Relaxed structures from a DFT study of an adlayer of CH3O on Cu(111)

They can include metastable forms and reference structures, such as a clean host or a free molecule. Learned potentials proposed many of the starting structures, and made any amorphous part.

A slab (CCu64H3O), relaxed in rev-vdW-DF2 with the first 32 atoms held:
69
Lattice="10.2041 0 0 -5.102 8.837 0 0 0 25" pbc="T T F"
Cu 1.276 0.736 6
Cu 3.826 0.736 6
Cu 6.378 0.736 6
Cu 8.929 0.736 6
Cu 0 2.946 6
Cu 2.551 2.946 6
Cu 5.102 2.946 6
Cu 7.653 2.946 6
Cu -1.276 5.155 6
Cu 1.275 5.155 6
Cu 3.826 5.155 6
Cu 6.378 5.155 6
Cu -2.551 7.364 6
Cu 0 7.364 6
Cu 2.551 7.364 6
Cu 5.102 7.364 6
Cu 0 0 8.083
Cu 2.551 0 8.083
Cu 5.102 0 8.083
Cu 7.653 0 8.083
Cu -1.276 2.209 8.083
Cu 1.275 2.209 8.083
Cu 3.826 2.209 8.083
Cu 6.378 2.209 8.083
Cu -2.551 4.418 8.083
Cu 0 4.418 8.083
Cu 2.551 4.418 8.083
Cu 5.102 4.418 8.083
Cu -3.827 6.628 8.083
Cu -1.276 6.628 8.083
Cu 1.276 6.628 8.083
Cu 3.826 6.628 8.083
Cu 5.076 1.492 10.14
Cu 7.626 1.492 10.14
Cu 6.35 3.703 10.135
Cu -2.583 5.905 10.135
Cu -0.03 5.905 10.14
Cu 2.527 5.907 10.145
Cu 5.079 5.905 10.135
Cu -1.305 8.113 10.14
Cu 1.247 8.117 10.15
Cu 3.801 8.114 10.145
Cu -0.018 1.494 10.169
Cu 2.516 1.493 10.166
Cu -1.288 3.689 10.171
Cu 1.248 3.687 10.169
Cu 3.783 3.692 10.171
Cu -3.857 8.134 10.171
Cu 3.833 0.733 12.174
Cu 8.858 0.733 12.178
Cu 6.344 0.757 12.215
Cu 5.091 2.965 12.202
Cu 7.595 2.968 12.206
Cu -1.324 5.194 12.206
Cu 1.243 5.218 12.178
Cu 3.807 5.195 12.202
Cu 6.343 5.175 12.208
Cu -2.573 7.364 12.202
Cu -0.034 7.383 12.215
Cu 2.514 7.386 12.215
Cu 5.058 7.362 12.202
Cu 1.237 0.664 12.253
Cu -0.112 3.011 12.257
Cu 2.595 3.016 12.251
O 1.252 2.225 13.534
C 1.273 2.218 14.967
H 0.38 1.699 15.348
H 2.176 1.698 15.323
H 1.278 3.254 15.342

A slab (CCu64H3O), relaxed in rev-vdW-DF2 with the first 32 atoms held:
69
Lattice="10.2041 0 0 -5.102 8.837 0 0 0 25" pbc="T T F"
Cu 1.276 0.736 6
Cu 3.826 0.736 6
Cu 6.378 0.736 6
Cu 8.929 0.736 6
Cu 0 2.946 6
Cu 2.551 2.946 6
Cu 5.102 2.946 6
Cu 7.653 2.946 6
Cu -1.276 5.155 6
Cu 1.275 5.155 6
Cu 3.826 5.155 6
Cu 6.378 5.155 6
Cu -2.551 7.364 6
Cu 0 7.364 6
Cu 2.551 7.364 6
Cu 5.102 7.364 6
Cu 0 0 8.083
Cu 2.551 0 8.083
Cu 5.102 0 8.083
Cu 7.653 0 8.083
Cu -1.276 2.209 8.083
Cu 1.275 2.209 8.083
Cu 3.826 2.209 8.083
Cu 6.378 2.209 8.083
Cu -2.551 4.418 8.083
Cu 0 4.418 8.083
Cu 2.551 4.418 8.083
Cu 5.102 4.418 8.083
Cu -3.827 6.628 8.083
Cu -1.276 6.628 8.083
Cu 1.276 6.628 8.083
Cu 3.826 6.628 8.083
Cu -0.03 1.488 10.148
Cu 7.628 1.487 10.148
Cu -1.303 3.701 10.138
Cu -2.579 5.908 10.135
Cu -0.029 5.908 10.137
Cu -3.853 8.116 10.14
Cu -1.304 8.117 10.135
Cu 1.245 8.115 10.138
Cu 3.798 8.119 10.148
Cu 2.522 1.501 10.164
Cu 5.074 1.504 10.163
Cu 1.262 3.691 10.163
Cu 3.799 3.698 10.173
Cu 6.337 3.691 10.163
Cu 2.537 5.899 10.163
Cu 5.063 5.902 10.164
Cu 1.227 0.741 12.203
Cu 3.791 0.713 12.181
Cu 6.356 0.742 12.206
Cu 8.893 0.757 12.216
Cu -0.053 2.964 12.205
Cu 7.637 2.961 12.206
Cu -1.31 5.175 12.207
Cu 1.205 5.196 12.181
Cu 6.38 5.197 12.181
Cu -2.583 7.383 12.207
Cu -0.035 7.385 12.207
Cu 2.508 7.401 12.205
Cu 5.074 7.403 12.203
Cu 2.459 2.921 12.261
Cu 5.126 2.932 12.258
Cu 3.801 5.247 12.261
O 3.785 3.706 13.58
C 3.776 3.71 15.012
H 3.79 2.675 15.386
H 2.868 4.216 15.377
H 4.664 4.243 15.387

A slab (C3Cu64H9O3), relaxed in rev-vdW-DF2 with the first 32 atoms held:
79
Lattice="10.2041 0 0 -5.102 8.837 0 0 0 25" pbc="T T F"
Cu 1.276 0.736 6
Cu 3.826 0.736 6
Cu 6.378 0.736 6
Cu 8.929 0.736 6
Cu 0 2.946 6
Cu 2.551 2.946 6
Cu 5.102 2.946 6
Cu 7.653 2.946 6
Cu -1.276 5.155 6
Cu 1.275 5.155 6
Cu 3.826 5.155 6
Cu 6.378 5.155 6
Cu -2.551 7.364 6
Cu 0 7.364 6
Cu 2.551 7.364 6
Cu 5.102 7.364 6
Cu 0 0 8.083
Cu 2.551 0 8.083
Cu 5.102 0 8.083
Cu 7.653 0 8.083
Cu -1.276 2.209 8.083
Cu 1.275 2.209 8.083
Cu 3.826 2.209 8.083
Cu 6.378 2.209 8.083
Cu -2.551 4.418 8.083
Cu 0 4.418 8.083
Cu 2.551 4.418 8.083
Cu 5.102 4.418 8.083
Cu -3.827 6.628 8.083
Cu -1.276 6.628 8.083
Cu 1.276 6.628 8.083
Cu 3.826 6.628 8.083
Cu -0.011 1.486 10.143
Cu 5.087 1.475 10.144
Cu 7.612 1.476 10.148
Cu -1.273 3.676 10.147
Cu -2.574 5.904 10.143
Cu 2.536 5.898 10.127
Cu 2.543 1.479 10.18
Cu 1.255 3.674 10.158
Cu 3.791 3.682 10.158
Cu 6.36 3.717 10.151
Cu -0.018 5.919 10.156
Cu 5.1 5.906 10.157
Cu -3.846 8.114 10.177
Cu -1.297 8.109 10.179
Cu 1.246 8.12 10.154
Cu 3.829 8.098 10.159
Cu 1.228 0.7 12.198
Cu 8.874 0.742 12.166
Cu 3.783 0.794 12.208
Cu 6.413 0.792 12.249
Cu 5.093 2.983 12.165
Cu 7.629 2.96 12.189
Cu -1.283 5.139 12.166
Cu 1.27 5.178 12.176
Cu 3.788 5.169 12.175
Cu -2.516 7.381 12.202
Cu 2.534 7.357 12.175
Cu -0.089 2.986 12.251
Cu 2.589 3.02 12.264
Cu 6.356 5.099 12.251
Cu -0.002 7.284 12.258
Cu 4.996 7.398 12.266
O 5.069 0.002 13.566
O 1.256 2.184 13.564
O -3.814 6.662 13.568
C 5.12 0.025 14.99
C 1.217 2.15 14.989
C -3.765 6.611 14.992
H 5.128 1.068 15.35
H 0.311 1.62 15.328
H -2.851 6.088 15.321
H 0.931 8.355 15.344
H 2.107 1.629 15.38
H 1.2 3.177 15.389
H 5.559 6.07 15.378
H -3.765 7.633 15.407
H -0.862 8.344 15.408

A slab (C3Cu64H9O3), relaxed in rev-vdW-DF2 with the first 32 atoms held:
79
Lattice="10.2041 0 0 -5.102 8.837 0 0 0 25" pbc="T T F"
Cu 1.276 0.736 6
Cu 3.826 0.736 6
Cu 6.378 0.736 6
Cu 8.929 0.736 6
Cu 0 2.946 6
Cu 2.551 2.946 6
Cu 5.102 2.946 6
Cu 7.653 2.946 6
Cu -1.276 5.155 6
Cu 1.275 5.155 6
Cu 3.826 5.155 6
Cu 6.378 5.155 6
Cu -2.551 7.364 6
Cu 0 7.364 6
Cu 2.551 7.364 6
Cu 5.102 7.364 6
Cu 0 0 8.083
Cu 2.551 0 8.083
Cu 5.102 0 8.083
Cu 7.653 0 8.083
Cu -1.276 2.209 8.083
Cu 1.275 2.209 8.083
Cu 3.826 2.209 8.083
Cu 6.378 2.209 8.083
Cu -2.551 4.418 8.083
Cu 0 4.418 8.083
Cu 2.551 4.418 8.083
Cu 5.102 4.418 8.083
Cu -3.827 6.628 8.083
Cu -1.276 6.628 8.083
Cu 1.276 6.628 8.083
Cu 3.826 6.628 8.083
Cu -0.019 1.486 10.118
Cu 5.087 1.466 10.143
Cu -1.293 3.686 10.122
Cu 1.253 3.707 10.148
Cu 3.81 3.705 10.147
Cu -2.575 5.903 10.149
Cu -3.844 8.105 10.143
Cu 2.555 1.472 10.151
Cu 7.613 1.478 10.155
Cu 6.363 3.71 10.165
Cu -0.005 5.913 10.173
Cu 2.536 5.906 10.158
Cu 5.084 5.906 10.189
Cu -1.296 8.107 10.178
Cu 1.26 8.108 10.171
Cu 3.813 8.104 10.174
Cu 1.237 0.797 12.167
Cu 3.745 0.798 12.244
Cu 6.417 0.805 12.243
Cu 8.919 0.794 12.194
Cu -0.031 2.949 12.202
Cu 2.512 2.938 12.176
Cu 5.082 2.957 12.166
Cu 7.653 2.956 12.199
Cu -1.288 5.117 12.165
Cu 3.821 5.106 12.223
Cu -0.043 7.285 12.232
Cu -2.549 7.395 12.195
Cu 2.557 7.437 12.226
Cu 5.047 7.461 12.233
Cu 1.221 5.102 12.258
Cu 6.366 5.077 12.259
O 2.537 5.935 13.593
O 6.36 6.639 13.559
O -0.002 8.822 13.551
C 5.116 0.074 14.975
C 2.496 5.866 15.015
C -3.738 6.656 14.981
H 5 1.125 15.286
H -2.774 6.218 15.292
H 2.767 4.851 15.352
H 1.481 6.098 15.379
H 5.65 6.065 15.427
H 3.205 6.591 15.45
H -3.8 7.693 15.351
H -0.815 8.319 15.399
H 0.969 8.527 15.368

A slab (C3Cu64H9O3), relaxed in rev-vdW-DF2 with the first 32 atoms held:
79
Lattice="10.2041 0 0 -5.102 8.837 0 0 0 25" pbc="T T F"
Cu 1.276 0.736 6
Cu 3.826 0.736 6
Cu 6.378 0.736 6
Cu 8.929 0.736 6
Cu 0 2.946 6
Cu 2.551 2.946 6
Cu 5.102 2.946 6
Cu 7.653 2.946 6
Cu -1.276 5.155 6
Cu 1.275 5.155 6
Cu 3.826 5.155 6
Cu 6.378 5.155 6
Cu -2.551 7.364 6
Cu 0 7.364 6
Cu 2.551 7.364 6
Cu 5.102 7.364 6
Cu 0 0 8.083
Cu 2.551 0 8.083
Cu 5.102 0 8.083
Cu 7.653 0 8.083
Cu -1.276 2.209 8.083
Cu 1.275 2.209 8.083
Cu 3.826 2.209 8.083
Cu 6.378 2.209 8.083
Cu -2.551 4.418 8.083
Cu 0 4.418 8.083
Cu 2.551 4.418 8.083
Cu 5.102 4.418 8.083
Cu -3.827 6.628 8.083
Cu -1.276 6.628 8.083
Cu 1.276 6.628 8.083
Cu 3.826 6.628 8.083
Cu 5.081 1.475 10.146
Cu 6.361 3.695 10.122
Cu -2.57 5.899 10.122
Cu -1.288 8.118 10.146
Cu -0.003 1.491 10.151
Cu 2.544 1.477 10.171
Cu 7.615 1.48 10.153
Cu -1.27 3.679 10.157
Cu 1.259 3.676 10.151
Cu 3.786 3.704 10.184
Cu -0.025 5.921 10.153
Cu 2.543 5.906 10.156
Cu 5.077 5.906 10.151
Cu -3.866 8.125 10.184
Cu 1.26 8.11 10.19
Cu 3.81 8.101 10.156
Cu 8.897 0.773 12.142
Cu 1.228 5.165 12.142
Cu 1.249 0.683 12.246
Cu 3.779 0.764 12.2
Cu 2.584 2.996 12.245
Cu 5.113 2.986 12.167
Cu 7.625 2.983 12.202
Cu 6.387 5.149 12.176
Cu -1.321 5.161 12.202
Cu -2.581 7.334 12.167
Cu 2.489 7.4 12.214
Cu 6.418 0.821 12.254
Cu -0.09 2.998 12.263
Cu 3.818 5.113 12.251
Cu -0.053 7.287 12.254
Cu 5.134 7.392 12.251
O 5.083 0.011 13.558
O 1.266 2.216 13.576
O 3.786 6.652 13.584
C 5.064 0.022 14.984
C 1.277 2.214 15.002
C 3.803 6.647 15.008
H 5.062 1.062 15.352
H 0.379 1.702 15.384
H 2.174 1.691 15.373
H 1.284 3.251 15.379
H 2.912 6.123 15.395
H 4.707 6.133 15.374
H 3.8 7.683 15.39
H -0.941 8.343 15.352
H 0.854 8.343 15.378

A slab (C3Cu64H9O3), relaxed in rev-vdW-DF2 with the first 32 atoms held:
79
Lattice="10.2041 0 0 -5.102 8.837 0 0 0 25" pbc="T T F"
Cu 1.276 0.736 6
Cu 3.826 0.736 6
Cu 6.378 0.736 6
Cu 8.929 0.736 6
Cu 0 2.946 6
Cu 2.551 2.946 6
Cu 5.102 2.946 6
Cu 7.653 2.946 6
Cu -1.276 5.155 6
Cu 1.275 5.155 6
Cu 3.826 5.155 6
Cu 6.378 5.155 6
Cu -2.551 7.364 6
Cu 0 7.364 6
Cu 2.551 7.364 6
Cu 5.102 7.364 6
Cu 0 0 8.083
Cu 2.551 0 8.083
Cu 5.102 0 8.083
Cu 7.653 0 8.083
Cu -1.276 2.209 8.083
Cu 1.275 2.209 8.083
Cu 3.826 2.209 8.083
Cu 6.378 2.209 8.083
Cu -2.551 4.418 8.083
Cu 0 4.418 8.083
Cu 2.551 4.418 8.083
Cu 5.102 4.418 8.083
Cu -3.827 6.628 8.083
Cu -1.276 6.628 8.083
Cu 1.276 6.628 8.083
Cu 3.826 6.628 8.083
Cu 2.525 1.488 10.139
Cu 5.081 1.488 10.126
Cu 7.632 1.485 10.123
Cu 6.354 3.693 10.126
Cu -2.556 5.893 10.141
Cu 5.076 5.906 10.139
Cu -1.28 8.104 10.141
Cu -0.007 1.492 10.151
Cu -1.279 3.695 10.184
Cu 1.259 3.691 10.182
Cu 3.792 3.702 10.194
Cu -0.013 5.899 10.158
Cu 2.535 5.901 10.182
Cu -3.868 8.125 10.176
Cu 1.263 8.097 10.184
Cu 3.806 8.097 10.151
Cu 8.87 0.77 12.139
Cu 1.262 0.695 12.233
Cu 3.832 0.744 12.164
Cu 6.344 0.783 12.204
Cu 5.107 2.943 12.202
Cu -0.112 2.958 12.244
Cu 2.606 2.961 12.249
Cu 7.596 2.951 12.204
Cu 1.29 5.147 12.199
Cu 3.84 5.099 12.248
Cu 6.374 5.146 12.164
Cu -2.578 7.38 12.165
Cu 5.131 7.397 12.233
Cu 2.485 7.455 12.244
Cu -1.361 5.15 12.258
Cu -0.038 7.441 12.257
O 1.257 2.235 13.572
O -0.003 5.894 13.593
O 3.796 6.63 13.572
C 1.317 2.152 14.994
C -0.131 5.972 15.011
C 3.899 6.615 14.994
H 2.16 1.51 15.299
H 4.877 6.206 15.297
H -1.057 6.51 15.277
H 0.379 1.726 15.387
H 1.463 3.157 15.425
H -0.175 4.958 15.443
H 3.103 5.985 15.424
H 0.729 6.512 15.44
H 3.798 7.64 15.389

A slab (C4Cu64H12O4), relaxed in rev-vdW-DF2 with the first 32 atoms held:
84
Lattice="10.2041 0 0 -5.102 8.837 0 0 0 25" pbc="T T F"
Cu 1.276 0.736 6
Cu 3.826 0.736 6
Cu 6.378 0.736 6
Cu 8.929 0.736 6
Cu 0 2.946 6
Cu 2.551 2.946 6
Cu 5.102 2.946 6
Cu 7.653 2.946 6
Cu -1.276 5.155 6
Cu 1.275 5.155 6
Cu 3.826 5.155 6
Cu 6.378 5.155 6
Cu -2.551 7.364 6
Cu 0 7.364 6
Cu 2.551 7.364 6
Cu 5.102 7.364 6
Cu 0 0 8.083
Cu 2.551 0 8.083
Cu 5.102 0 8.083
Cu 7.653 0 8.083
Cu -1.276 2.209 8.083
Cu 1.275 2.209 8.083
Cu 3.826 2.209 8.083
Cu 6.378 2.209 8.083
Cu -2.551 4.418 8.083
Cu 0 4.418 8.083
Cu 2.551 4.418 8.083
Cu 5.102 4.418 8.083
Cu -3.827 6.628 8.083
Cu -1.276 6.628 8.083
Cu 1.276 6.628 8.083
Cu 3.826 6.628 8.083
Cu -0.003 1.487 10.136
Cu 5.094 1.468 10.134
Cu 7.617 1.478 10.145
Cu -1.268 3.671 10.147
Cu 6.37 3.715 10.15
Cu -2.574 5.902 10.136
Cu 2.551 1.48 10.166
Cu 1.262 3.688 10.176
Cu 3.798 3.695 10.17
Cu 0.001 5.906 10.169
Cu 2.541 5.899 10.154
Cu 5.089 5.899 10.175
Cu -3.845 8.118 10.162
Cu -1.295 8.102 10.167
Cu 1.262 8.106 10.172
Cu 3.817 8.094 10.172
Cu 1.246 0.717 12.191
Cu 3.799 0.775 12.195
Cu 6.421 0.8 12.248
Cu 8.891 0.767 12.161
Cu 2.606 2.976 12.237
Cu 5.114 2.962 12.159
Cu 7.637 2.958 12.194
Cu -1.3 5.136 12.162
Cu 1.219 5.141 12.23
Cu 3.844 5.135 12.224
Cu -0.04 7.294 12.233
Cu -2.533 7.38 12.193
Cu 2.552 7.421 12.225
Cu 5.035 7.43 12.235
Cu -0.089 2.978 12.254
Cu 6.373 5.088 12.252
O 1.272 2.209 13.576
O 2.524 5.903 13.608
O -3.83 6.647 13.571
O -0.007 8.829 13.568
C 5.092 0.09 14.989
C 1.201 2.123 14.996
C 2.52 5.894 15.03
C -3.718 6.616 14.991
H 4.983 1.146 15.293
H 0.34 1.5 15.294
H -2.755 6.162 15.285
H 2.126 1.673 15.398
H 1.075 3.129 15.431
H 2.891 4.926 15.408
H 5.668 6.016 15.422
H 1.497 6.054 15.412
H 3.172 6.697 15.418
H -3.772 7.64 15.399
H -0.849 8.345 15.408
H 0.936 8.538 15.4

A slab (C4Cu64H12O4), relaxed in rev-vdW-DF2 with the first 32 atoms held:
84
Lattice="10.2041 0 0 -5.102 8.837 0 0 0 25" pbc="T T F"
Cu 1.276 0.736 6
Cu 3.826 0.736 6
Cu 6.378 0.736 6
Cu 8.929 0.736 6
Cu 0 2.946 6
Cu 2.551 2.946 6
Cu 5.102 2.946 6
Cu 7.653 2.946 6
Cu -1.276 5.155 6
Cu 1.275 5.155 6
Cu 3.826 5.155 6
Cu 6.378 5.155 6
Cu -2.551 7.364 6
Cu 0 7.364 6
Cu 2.551 7.364 6
Cu 5.102 7.364 6
Cu 0 0 8.083
Cu 2.551 0 8.083
Cu 5.102 0 8.083
Cu 7.653 0 8.083
Cu -1.276 2.209 8.083
Cu 1.275 2.209 8.083
Cu 3.826 2.209 8.083
Cu 6.378 2.209 8.083
Cu -2.551 4.418 8.083
Cu 0 4.418 8.083
Cu 2.551 4.418 8.083
Cu 5.102 4.418 8.083
Cu -3.827 6.628 8.083
Cu -1.276 6.628 8.083
Cu 1.276 6.628 8.083
Cu 3.826 6.628 8.083
Cu 2.537 1.468 10.142
Cu 7.651 1.488 10.142
Cu -1.29 3.677 10.142
Cu 3.824 3.697 10.142
Cu -0.003 5.906 10.142
Cu 5.088 5.886 10.142
Cu -3.829 8.115 10.142
Cu 1.261 8.095 10.142
Cu -0.003 1.474 10.174
Cu 5.063 1.495 10.175
Cu 1.237 3.704 10.175
Cu 6.375 3.684 10.173
Cu -2.59 5.914 10.175
Cu 2.548 5.893 10.173
Cu -1.278 8.102 10.173
Cu 3.788 8.123 10.175
Cu 6.359 0.747 12.137
Cu 2.533 2.956 12.136
Cu -1.294 5.165 12.136
Cu 5.084 7.375 12.137
Cu 8.907 0.686 12.249
Cu 1.232 0.762 12.21
Cu 3.86 0.78 12.248
Cu 5.081 2.895 12.248
Cu 0.033 2.99 12.248
Cu 7.61 2.971 12.21
Cu 1.254 5.104 12.248
Cu 3.783 5.18 12.21
Cu 6.411 5.199 12.248
Cu -2.573 7.313 12.248
Cu -0.044 7.389 12.21
Cu 2.584 7.408 12.249
O 2.531 0.011 13.589
O 8.909 2.221 13.589
O 5.082 4.43 13.589
O 1.255 6.639 13.589
C 2.523 0.017 15.012
C 8.901 2.229 15.012
C 5.073 4.435 15.012
C 1.245 6.641 15.012
H 2.523 1.055 15.387
H -0.41 1.71 15.401
H 7.999 1.717 15.389
H -1.301 3.268 15.385
H 4.174 3.916 15.387
H 5.969 3.922 15.401
H 5.067 5.474 15.387
H 0.346 6.12 15.385
H 2.141 6.128 15.4
H 1.238 7.679 15.389
H -3.481 8.339 15.387
H -1.687 8.334 15.4

A slab (C4Cu64H12O4), relaxed in rev-vdW-DF2 with the first 32 atoms held:
84
Lattice="10.2041 0 0 -5.102 8.837 0 0 0 25" pbc="T T F"
Cu 1.276 0.736 6
Cu 3.826 0.736 6
Cu 6.378 0.736 6
Cu 8.929 0.736 6
Cu 0 2.946 6
Cu 2.551 2.946 6
Cu 5.102 2.946 6
Cu 7.653 2.946 6
Cu -1.276 5.155 6
Cu 1.275 5.155 6
Cu 3.826 5.155 6
Cu 6.378 5.155 6
Cu -2.551 7.364 6
Cu 0 7.364 6
Cu 2.551 7.364 6
Cu 5.102 7.364 6
Cu 0 0 8.083
Cu 2.551 0 8.083
Cu 5.102 0 8.083
Cu 7.653 0 8.083
Cu -1.276 2.209 8.083
Cu 1.275 2.209 8.083
Cu 3.826 2.209 8.083
Cu 6.378 2.209 8.083
Cu -2.551 4.418 8.083
Cu 0 4.418 8.083
Cu 2.551 4.418 8.083
Cu 5.102 4.418 8.083
Cu -3.827 6.628 8.083
Cu -1.276 6.628 8.083
Cu 1.276 6.628 8.083
Cu 3.826 6.628 8.083
Cu 2.545 1.47 10.143
Cu -1.29 3.679 10.136
Cu 1.241 3.685 10.136
Cu 3.827 3.696 10.14
Cu -0.013 5.917 10.137
Cu 5.093 5.878 10.149
Cu -3.822 8.112 10.144
Cu 1.259 8.111 10.149
Cu -0.008 1.475 10.176
Cu 5.085 1.489 10.198
Cu 7.635 1.481 10.165
Cu 6.377 3.685 10.174
Cu -2.589 5.907 10.182
Cu 2.56 5.906 10.171
Cu -1.279 8.108 10.168
Cu 3.797 8.122 10.165
Cu 2.519 2.976 12.135
Cu 5.084 7.363 12.133
Cu 8.93 0.671 12.233
Cu 1.237 0.76 12.205
Cu 3.836 0.791 12.226
Cu 6.365 0.784 12.225
Cu 5.068 2.916 12.243
Cu 0.04 3.006 12.242
Cu 7.62 2.988 12.204
Cu 1.252 5.146 12.17
Cu -1.27 5.169 12.16
Cu -2.56 7.312 12.247
Cu -0.024 7.311 12.222
Cu 2.559 7.345 12.245
Cu 3.752 5.185 12.252
Cu 6.417 5.2 12.252
O 2.54 0.003 13.587
O 8.905 2.203 13.571
O 5.097 4.433 13.593
O 1.248 8.146 13.614
C -1.276 2.3 14.992
C 5.083 4.427 15.016
C 1.315 8.089 15.033
C -2.62 8.824 15.009
H -1.15 3.354 15.295
H -3.582 8.398 15.344
H 2.574 1.014 15.404
H -0.438 1.71 15.4
H 7.983 1.919 15.415
H 4.186 3.899 15.383
H 5.982 3.918 15.404
H 5.066 5.462 15.398
H 1.047 7.077 15.384
H -1.8 8.208 15.416
H 2.337 8.32 15.378
H 0.616 8.819 15.479

A slab (C4Cu64H12O4), relaxed in rev-vdW-DF2 with the first 32 atoms held:
84
Lattice="10.2041 0 0 -5.102 8.837 0 0 0 25" pbc="T T F"
Cu 1.276 0.736 6
Cu 3.826 0.736 6
Cu 6.378 0.736 6
Cu 8.929 0.736 6
Cu 0 2.946 6
Cu 2.551 2.946 6
Cu 5.102 2.946 6
Cu 7.653 2.946 6
Cu -1.276 5.155 6
Cu 1.275 5.155 6
Cu 3.826 5.155 6
Cu 6.378 5.155 6
Cu -2.551 7.364 6
Cu 0 7.364 6
Cu 2.551 7.364 6
Cu 5.102 7.364 6
Cu 0 0 8.083
Cu 2.551 0 8.083
Cu 5.102 0 8.083
Cu 7.653 0 8.083
Cu -1.276 2.209 8.083
Cu 1.275 2.209 8.083
Cu 3.826 2.209 8.083
Cu 6.378 2.209 8.083
Cu -2.551 4.418 8.083
Cu 0 4.418 8.083
Cu 2.551 4.418 8.083
Cu 5.102 4.418 8.083
Cu -3.827 6.628 8.083
Cu -1.276 6.628 8.083
Cu 1.276 6.628 8.083
Cu 3.826 6.628 8.083
Cu -0.031 1.471 10.136
Cu 5.093 1.46 10.142
Cu -1.295 3.697 10.139
Cu 1.27 3.699 10.136
Cu 3.802 3.702 10.134
Cu 6.383 3.7 10.144
Cu -2.559 5.891 10.149
Cu -3.856 8.101 10.132
Cu -1.277 8.111 10.139
Cu 3.806 8.107 10.149
Cu 2.553 1.493 10.174
Cu 7.631 1.484 10.206
Cu -0.022 5.897 10.219
Cu 2.532 5.905 10.166
Cu 5.088 5.899 10.208
Cu 1.267 8.102 10.163
Cu -0.008 2.932 12.129
Cu 5.09 2.954 12.1
Cu -2.585 7.391 12.136
Cu 1.263 0.752 12.171
Cu 3.754 0.765 12.241
Cu 6.388 0.791 12.234
Cu 2.52 2.899 12.239
Cu 7.643 2.908 12.25
Cu -1.263 5.185 12.246
Cu 1.213 5.166 12.243
Cu 3.863 5.172 12.229
Cu -0.04 7.33 12.241
Cu 2.508 7.351 12.197
Cu 5.134 7.39 12.25
Cu 8.95 0.79 12.253
Cu 6.33 5.195 12.251
O 5.091 0.006 13.595
O 2.559 4.434 13.59
O 7.641 4.418 13.607
O 3.773 8.095 13.615
C -2.523 4.416 15.028
C 2.538 4.359 15.011
C 3.91 8.184 15.028
C -0.088 8.807 15.015
H 1.73 3.685 15.341
H -1.074 8.424 15.332
H 4.831 8.736 15.284
H 5.15 0.985 15.428
H -1.617 3.894 15.382
H 6.793 3.899 15.432
H 3.502 3.97 15.386
H 2.364 5.359 15.442
H -2.511 5.451 15.409
H 0.696 8.147 15.423
H 3.97 7.175 15.47
H 3.047 8.717 15.463

A slab (C5Cu64H15O5), relaxed in rev-vdW-DF2 with the first 32 atoms held:
89
Lattice="10.2041 0 0 -5.102 8.837 0 0 0 25" pbc="T T F"
Cu 1.276 0.736 6
Cu 3.826 0.736 6
Cu 6.378 0.736 6
Cu 8.929 0.736 6
Cu 0 2.946 6
Cu 2.551 2.946 6
Cu 5.102 2.946 6
Cu 7.653 2.946 6
Cu -1.276 5.155 6
Cu 1.275 5.155 6
Cu 3.826 5.155 6
Cu 6.378 5.155 6
Cu -2.551 7.364 6
Cu 0 7.364 6
Cu 2.551 7.364 6
Cu 5.102 7.364 6
Cu 0 0 8.083
Cu 2.551 0 8.083
Cu 5.102 0 8.083
Cu 7.653 0 8.083
Cu -1.276 2.209 8.083
Cu 1.275 2.209 8.083
Cu 3.826 2.209 8.083
Cu 6.378 2.209 8.083
Cu -2.551 4.418 8.083
Cu 0 4.418 8.083
Cu 2.551 4.418 8.083
Cu 5.102 4.418 8.083
Cu -3.827 6.628 8.083
Cu -1.276 6.628 8.083
Cu 1.276 6.628 8.083
Cu 3.826 6.628 8.083
Cu 7.64 1.478 10.148
Cu -1.284 3.669 10.15
Cu 5.092 5.879 10.131
Cu -3.821 8.116 10.133
Cu -0.005 1.469 10.18
Cu 2.54 1.477 10.158
Cu 5.087 1.475 10.2
Cu 1.268 3.704 10.161
Cu 3.815 3.679 10.164
Cu 6.37 3.68 10.155
Cu -2.584 5.913 10.167
Cu 0.012 5.893 10.15
Cu 2.539 5.89 10.191
Cu -1.276 8.097 10.161
Cu 1.264 8.113 10.165
Cu 3.794 8.114 10.161
Cu -1.304 5.16 12.143
Cu 5.095 7.376 12.125
Cu 1.208 0.734 12.224
Cu 6.347 0.721 12.226
Cu 8.943 0.723 12.245
Cu 3.858 0.759 12.241
Cu -0.046 2.95 12.205
Cu 2.578 2.927 12.193
Cu 5.088 2.9 12.229
Cu 7.67 2.997 12.215
Cu 3.809 5.199 12.195
Cu 6.414 5.191 12.232
Cu -2.574 7.314 12.229
Cu -0.057 7.372 12.2
Cu 2.614 7.396 12.237
Cu 1.249 5.139 12.283
O 7.607 1.503 13.622
O 1.273 3.45 13.646
O 5.089 4.42 13.584
O 1.262 6.779 13.605
O -2.542 8.832 13.594
C 7.631 1.522 15.043
C 1.098 3.239 15.038
C 5.122 4.515 15.002
C 1.201 6.786 15.024
C -2.447 8.694 15.007
H 0.922 2.171 15.252
H 4.928 5.555 15.318
H -1.684 7.941 15.268
H 8.039 0.573 15.432
H 6.611 1.66 15.443
H 8.267 2.349 15.402
H 0.228 3.812 15.406
H 4.353 3.859 15.445
H 6.112 4.21 15.383
H 0.333 6.197 15.37
H 2.119 6.344 15.448
H 1.096 7.818 15.399
H -3.418 8.371 15.422
H 2.937 0.819 15.467
H 1.994 3.569 15.594
